Relaxed structures: CsAuTeSe2

Films of CsAuTeSe2 with (001) faces were cut to different thicknesses. Each has the bulk's composition, and bare surfaces. Indices refer to the conventional cell of the ordered crystal (C2/c). The in-plane lattice was held at the bulk's, and all atoms relaxed.

CsAuTeSe2 (C2/c), relaxed in HSE06:
{"group": "C2/c", "cell": {"a": 6.884, "b": 13.881, "c": 8.084, "beta": 105.37}, "sites": [["Au", "4e", 0, 0.4215, 0.75], ["Cs", "4e", 0, 0.1419, 0.75], ["Se", "8f", 0.231, 0.4156, 0.571], ["Te", "4e", 0, 0.1965, 0.25]]}

The (001) surface of CsAuTeSe2 (C2/c), 3.6 Å film, relaxed in HSE06:
5
Lattice="7.7621 0.1614 0 -3.1791 6.1054 0 0 0 15.9269" pbc="T T F"
Se 5.764 1.464 6.566
Cs 1.478 1.445 7.963
Au 4.928 3.242 7.963
Te 1.927 5.56 7.963
Se 3.951 4.946 9.361

The (001) surface of CsAuTeSe2 (C2/c), 3.6 Å film, relaxed in PBEsol:
5
Lattice="7.3149 -0.0019 0 -3.1221 5.9959 0 0 0 15.9269" pbc="T T F"
Se 5.391 1.32 6.521
Cs 1.41 1.398 7.963
Au 4.623 3.071 7.963
Te 1.621 5.319 7.963
Se 3.629 4.704 9.406

The (001) surface of CsAuTeSe2 (C2/c), 3.6 Å film, relaxed in r2SCAN:
5
Lattice="7.5778 0.0711 0 -3.1744 6.0965 0 0 0 15.9269" pbc="T T F"
Se 5.594 1.395 6.548
Cs 1.476 1.443 7.963
Au 4.794 3.171 7.963
Te 1.772 5.472 7.963
Se 3.797 4.845 9.379

The (001) surface of CsAuTeSe2 (C2/c), 7.3 Å film, relaxed in HSE06:
10
Lattice="7.7621 0.1614 0 -3.1791 6.1054 0 0 0 19.5564" pbc="T T F"
Se 5.342 1.449 6.487
Cs 1.231 1.616 7.546
Au 4.729 3.319 7.88
Te 1.706 5.672 8.134
Se 3.952 5.159 9.235
Se -0.476 3.235 10.321
Te 1.769 2.722 11.422
Au -1.253 5.075 11.676
Cs 5.424 0.672 12.011
Se 1.313 0.839 13.069

The (001) surface of CsAuTeSe2 (C2/c), 7.3 Å film, relaxed in PBEsol:
10
Lattice="7.3149 -0.0019 0 -3.1221 5.9959 0 0 0 19.5564" pbc="T T F"
Se 5.071 1.343 6.611
Cs 1.265 1.43 7.578
Au 4.514 3.143 8.109
Te 1.424 5.414 8.24
Se 3.66 4.917 9.505
Se -0.555 3.166 10.052
Te 1.681 2.669 11.316
Au -1.408 4.94 11.447
Cs 4.962 0.657 11.979
Se 1.157 0.744 12.946

The (001) surface of CsAuTeSe2 (C2/c), 7.3 Å film, relaxed in r2SCAN:
10
Lattice="7.5778 0.0711 0 -3.1744 6.0965 0 0 0 19.5564" pbc="T T F"
Se 5.264 1.466 6.566
Cs 1.328 1.531 7.542
Au 4.652 3.3 8.013
Te 1.592 5.621 8.161
Se 3.816 5.11 9.377
Se -0.519 3.181 10.179
Te 1.705 2.671 11.395
Au -1.355 4.991 11.544
Cs 5.144 0.664 12.015
Se 1.208 0.729 12.991

The (001) surface of CsAuTeSe2 (C2/c), 10.9 Å film, relaxed in HSE06:
15
Lattice="7.7621 0.1614 0 -3.1791 6.1054 0 0 0 23.1859" pbc="T T F"
Se 5.604 1.539 6.311
Cs 1.37 1.583 7.65
Au 4.837 3.336 7.724
Te 1.795 5.691 7.806
Se 3.914 5.094 9.099
Se -0.408 3.466 10.202
Cs 5.239 0.875 11.593
Te 1.656 2.89 11.593
Au -1.393 5.183 11.593
Se 0.944 0.869 12.984
Se 4.756 3.476 14.087
Te 4.03 1.398 15.38
Cs 0.421 3.405 15.536
Au 3.845 5.241 15.462
Se 5.992 0.794 16.875

The (001) surface of CsAuTeSe2 (C2/c), 10.9 Å film, relaxed in PBEsol:
15
Lattice="7.3149 -0.0019 0 -3.1221 5.9959 0 0 0 23.1859" pbc="T T F"
Se 5.281 1.347 6.524
Cs 1.38 1.434 7.78
Au 4.633 3.099 8.041
Te 1.531 5.373 8.046
Se 3.674 4.821 9.433
Se -0.514 3.351 10.124
Cs 4.83 0.696 11.593
Te 1.585 2.817 11.593
Au -1.563 4.988 11.593
Se 0.819 0.791 13.062
Se 4.425 3.379 13.753
Te 3.649 1.307 15.14
Au 3.564 5.153 15.145
Cs 0.335 3.442 15.406
Se 5.622 0.691 16.661

The (001) surface of CsAuTeSe2 (C2/c), 10.9 Å film, relaxed in r2SCAN:
15
Lattice="7.5778 0.0711 0 -3.1744 6.0965 0 0 0 23.1859" pbc="T T F"
Se 5.479 1.509 6.39
Cs 1.419 1.543 7.697
Au 4.747 3.282 7.854
Te 1.677 5.606 7.85
Se 3.785 5.025 9.224
Se -0.508 3.417 10.172
Cs 4.995 0.751 11.593
Te 1.572 2.844 11.593
Au -1.517 5.109 11.593
Se 0.85 0.81 13.014
Se 4.629 3.406 13.962
Te 3.895 1.345 15.336
Au 3.752 5.193 15.332
Cs 0.419 3.464 15.488
Se 5.894 0.713 16.796

The (001) surface of CsAuTeSe2 (C2/c), 14.5 Å film, relaxed in HSE06:
20
Lattice="7.7621 0.1614 0 -3.1791 6.1054 0 0 0 26.8154" pbc="T T F"
Se 5.324 1.534 6.209
Cs 1.176 1.644 7.367
Au 4.65 3.375 7.613
Te 1.617 5.728 7.799
Se 3.812 5.18 8.981
Se -0.557 3.371 10.04
Te 1.597 2.85 11.312
Au -1.445 5.146 11.419
Cs 5.201 0.817 11.651
Se 0.994 0.873 12.812
Se 4.553 3.543 14.004
Cs 0.346 3.599 15.164
Au 3.813 5.375 15.397
Te 3.95 1.565 15.504
Se 6.104 1.045 16.776
Se -1.444 5.341 17.834
Te 0.751 4.793 19.017
Au 0.897 1.04 19.202
Cs 4.371 2.772 19.449
Se 0.223 2.882 20.607

The (001) surface of CsAuTeSe2 (C2/c), 14.5 Å film, relaxed in PBEsol:
20
Lattice="7.3149 -0.0019 0 -3.1221 5.9959 0 0 0 26.8154" pbc="T T F"
Se 5.058 1.297 6.561
Cs 1.219 1.398 7.651
Au 4.472 3.081 8.066
Te 1.371 5.355 8.156
Se 3.575 4.836 9.46
Se -0.637 3.214 10.071
Te 1.556 2.719 11.421
Au -1.591 4.899 11.537
Cs 4.804 0.618 11.802
Se 0.895 0.741 12.996
Se 4.245 3.435 13.82
Cs 0.335 3.558 15.013
Au 3.608 5.272 15.278
Te 3.583 1.457 15.395
Se 5.777 0.962 16.744
Se -1.558 5.336 17.356
Au 0.667 1.095 18.749
Te 0.647 4.816 18.66
Cs 3.921 2.777 19.164
Se 0.081 2.878 20.254

The (001) surface of CsAuTeSe2 (C2/c), 14.5 Å film, relaxed in r2SCAN:
20
Lattice="7.5778 0.0711 0 -3.1744 6.0965 0 0 0 26.8154" pbc="T T F"
Se 5.19 1.494 6.362
Cs 1.229 1.567 7.414
Au 4.557 3.32 7.81
Te 1.492 5.643 7.939
Se 3.696 5.115 9.179
Se -0.644 3.261 10.025
Te 1.56 2.758 11.284
Au -1.52 5.028 11.43
Cs 5.004 0.682 11.791
Se 0.983 0.784 12.844
Se 4.383 3.535 13.971
Cs 0.362 3.637 15.024
Au 3.712 5.387 15.385
Te 3.806 1.561 15.532
Se 6.01 1.058 16.791
Se -1.504 5.301 17.637
Te 0.699 4.772 18.876
Au 0.809 0.999 19.005
Cs 4.137 2.752 19.401
Se 0.176 2.825 20.453
